Relaxed crystal structures

KTaSe3 (C2/m), no spin, relaxed in r2SCAN+rVV10:
{"group": "C2/m", "cell": {"a": 13.334, "b": 3.636, "c": 11.595, "beta": 110.76}, "sites": [["K", "4i", 0.0627, 0, 0.3638], ["Ta", "4i", 0.2499, 0, 0.1655], ["Se", "4i", 0.3494, 0, 0.3808], ["Se", "4i", 0.1414, 0, 0.9013], ["Se", "4i", 0.3885, 0, 0.8485]]}

KTaSe3 (Pnma), relaxed in r2SCAN+rVV10:
{"group": "Pnma", "cell": {"a": 6.112, "b": 7.214, "c": 12.426}, "sites": [["K", "4c", 0.2509, 0.25, 0.9123], ["Ta", "4c", 0.0677, 0.25, 0.2759], ["Se", "4c", 0.3235, 0.25, 0.4219], ["Se", "8d", 0.2925, 0.4954, 0.1684]]}

AgTaSe3 (Pnma), relaxed in r2SCAN+rVV10:
{"group": "Pnma", "cell": {"a": 15.945, "b": 3.612, "c": 8.543}, "sites": [["Ag", "4c", 0.1999, 0.75, 0.3623], ["Ta", "4c", 0.0872, 0.25, 0.1456], ["Se", "4c", 0.2415, 0.25, 0.1461], ["Se", "4c", 0.0373, 0.75, 0.3398], ["Se", "4c", 0.9176, 0.25, 0.0743]]}

LiTaSe3 (Pnma), no spin, relaxed in r2SCAN+rVV10:
{"group": "Pnma", "cell": {"a": 16.784, "b": 3.599, "c": 8.106}, "sites": [["Li", "4c", 0.2128, 0.75, 0.351], ["Ta", "4c", 0.0898, 0.25, 0.1313], ["Se", "4c", 0.2338, 0.25, 0.1397], ["Se", "4c", 0.0609, 0.75, 0.347], ["Se", "4c", 0.9226, 0.25, 0.0996]]}

RbTaSe3 (C2/m), no spin, relaxed in r2SCAN+rVV10:
{"group": "C2/m", "cell": {"a": 13.54, "b": 3.644, "c": 11.956, "beta": 111.41}, "sites": [["Rb", "4i", 0.068, 0, 0.3649], ["Ta", "4i", 0.2486, 0, 0.1596], ["Se", "4i", 0.3455, 0, 0.3706], ["Se", "4i", 0.1426, 0, 0.9019], ["Se", "4i", 0.3881, 0, 0.8569]]}

CsBSe3 (Cc), relaxed in r2SCAN+rVV10:
{"group": "Cc", "cell": {"a": 7.696, "b": 12.778, "c": 6.172, "beta": 110.1}, "sites": [["Cs", "4a", 0.782, 0.8296, 0.324], ["B", "4a", 0.2303, 0.9807, 0.2079], ["Se", "4a", 0.0744, 0.9443, 0.8752], ["Se", "4a", 0.3224, 0.8429, 0.3747], ["Se", "4a", 0.4658, 0.9306, 0.7308]]}

KBSe3 (Cc), no spin, relaxed in r2SCAN+rVV10:
{"group": "Cc", "cell": {"a": 7.505, "b": 12.013, "c": 6.172, "beta": 116.36}, "sites": [["K", "4a", 0.782, 0.8258, 0.324], ["B", "4a", 0.2406, 0.9767, 0.2102], ["Se", "4a", 0.0699, 0.9467, 0.85], ["Se", "4a", 0.3499, 0.8316, 0.3978], ["Se", "4a", 0.4939, 0.9303, 0.7695]]}

NaBSe3 (Cc), no spin, relaxed in r2SCAN+rVV10:
{"group": "Cc", "cell": {"a": 7.354, "b": 11.504, "c": 6.164, "beta": 120.56}, "sites": [["Na", "4a", 0.782, 0.8359, 0.34], ["B", "4a", 0.2624, 0.9734, 0.2271], ["Se", "4a", 0.0763, 0.9522, 0.8461], ["Se", "4a", 0.3914, 0.8229, 0.4301], ["Se", "4a", 0.5281, 0.9274, 0.8137]]}

KBSe3 (Cc), relaxed in PBEsol:
{"group": "Cc", "cell": {"a": 7.535, "b": 11.994, "c": 6.143, "beta": 115.47}, "sites": [["K", "4a", 0.782, 0.828, 0.324], ["B", "4a", 0.2442, 0.9768, 0.2157], ["Se", "4a", 0.0754, 0.9465, 0.8584], ["Se", "4a", 0.3522, 0.8318, 0.4], ["Se", "4a", 0.4946, 0.9317, 0.7706]]}

KBSe3 (Cc), relaxed in r2SCAN+rVV10:
{"group": "Cc", "cell": {"a": 7.508, "b": 12.01, "c": 6.172, "beta": 116.36}, "sites": [["K", "4a", 0.782, 0.8258, 0.324], ["B", "4a", 0.2407, 0.9767, 0.2101], ["Se", "4a", 0.0701, 0.9467, 0.85], ["Se", "4a", 0.3501, 0.8315, 0.3978], ["Se", "4a", 0.494, 0.9302, 0.7695]]}
